Relaxed surfaces of RhTaO4 (I41md)

Miller indices refer to the conventional cell with roughly a = 6.6 Å, c = 6.0 Å. A slab's termination, or an adsorbate's site, needn't be the most stable one. Unless it was free, the lattice is the bulk crystal's, which may come from another functional.

A (100) slab (24 O, 6 Rh and 6 Ta atoms), relaxed in r2SCAN:
36
Lattice="6.0312 0 0 0 6.6811 0 0 0 24.2745" pbc="T T F"
O 1.501 0 7.544
O 4.494 0 7.451
Ta 3.038 0 8.572
O 5.92 2.013 8.697
O 3.083 2.084 8.66
O 3.083 4.597 8.66
O 5.92 4.668 8.697
Rh 5.994 0 8.809
Rh 1.466 3.341 8.751
Ta 4.562 3.341 9.022
O 4.411 0 10.115
O 1.526 0 10.152
O 1.502 3.341 10.719
O 4.59 3.341 10.884
Ta 1.595 0 12.137
Rh 4.503 0 12.137
O 0.029 1.367 12.137
O 2.961 1.354 12.137
Ta 0.231 3.341 12.137
Rh 2.998 3.341 12.137
O 0.029 5.315 12.137
O 2.961 5.327 12.137
O 4.59 3.341 13.39
O 1.502 3.341 13.556
O 1.526 0 14.122
O 4.411 0 14.159
Ta 4.562 3.341 15.252
Rh 5.994 0 15.465
Rh 1.466 3.341 15.523
O 5.92 2.013 15.578
O 3.083 2.084 15.614
O 3.083 4.597 15.614
O 5.92 4.668 15.578
Ta 3.038 0 15.702
O 1.501 0 16.731
O 4.494 0 16.824

A (100) slab (24 O, 6 Rh and 6 Ta atoms), relaxed in HSE06+D4 with the first 22 atoms held:
36
Lattice="6.0312 0 0 0 6.6811 0 0 0 24.2745" pbc="T T F"
O 4.494 0 6.201
O 1.501 0 6.294
Ta 3.038 0 7.322
O 5.92 2.013 7.447
O 3.083 2.084 7.41
O 3.083 4.597 7.41
O 5.92 4.668 7.447
Rh 1.466 3.341 7.501
Rh 5.994 0 7.559
Ta 4.562 3.341 7.772
O 1.526 0 8.902
O 4.411 0 8.865
O 1.502 3.341 9.469
O 4.59 3.341 9.634
Ta 1.595 0 10.887
Rh 4.503 0 10.887
O 0.029 1.367 10.887
O 2.961 1.354 10.887
Ta 0.231 3.341 10.887
Rh 2.998 3.341 10.887
O 0.029 5.315 10.887
O 2.961 5.327 10.887
O 4.571 3.341 12.099
O 1.51 3.341 12.293
O 1.525 0 12.842
O 4.399 0 12.894
Ta 4.574 3.341 13.962
Rh 6.01 0 14.179
Rh 1.504 3.341 14.21
O 5.95 2.039 14.258
O 3.095 2.098 14.325
O 3.095 4.583 14.325
O 5.95 4.642 14.258
Ta 3.078 0 14.415
O 1.534 0 15.416
O 4.513 0 15.545

A (100) slab with H added as an adsorbate (1 H, 24 O, 6 Rh and 6 Ta atoms, net moment 1 μB), relaxed in HSE06+D4 with the first 22 atoms held:
37
Lattice="6.0312 0 0 0 6.6811 0 0 0 24.2745" pbc="T T F"
O 4.494 0 6.201
O 1.501 0 6.294
Ta 3.038 0 7.322
O 5.92 2.013 7.447
O 3.083 2.084 7.41
O 3.083 4.597 7.41
O 5.92 4.668 7.447
Rh 1.466 3.341 7.501
Rh 5.994 0 7.559
Ta 4.562 3.341 7.772
O 1.526 0 8.902
O 4.411 0 8.865
O 1.502 3.341 9.469
O 4.59 3.341 9.634
Ta 1.595 0 10.887
Rh 4.503 0 10.887
O 0.029 1.367 10.887
O 2.961 1.354 10.887
Ta 0.231 3.341 10.887
Rh 2.998 3.341 10.887
O 0.029 5.315 10.887
O 2.961 5.327 10.887
O 4.565 3.335 12.143
O 1.508 3.337 12.229
O 1.543 0.002 12.925
O 4.421 0.013 12.917
Ta 4.539 3.344 14.011
Rh 5.973 0.006 14.239
Ta 3.145 0.001 14.336
O 5.881 4.665 14.33
O 5.888 2.035 14.362
O 3.087 2.06 14.445
Rh 1.458 3.355 14.387
O 3.092 4.641 14.423
O 4.467 0.018 15.602
O 1.473 6.661 15.558
H 1.315 0.554 16.308
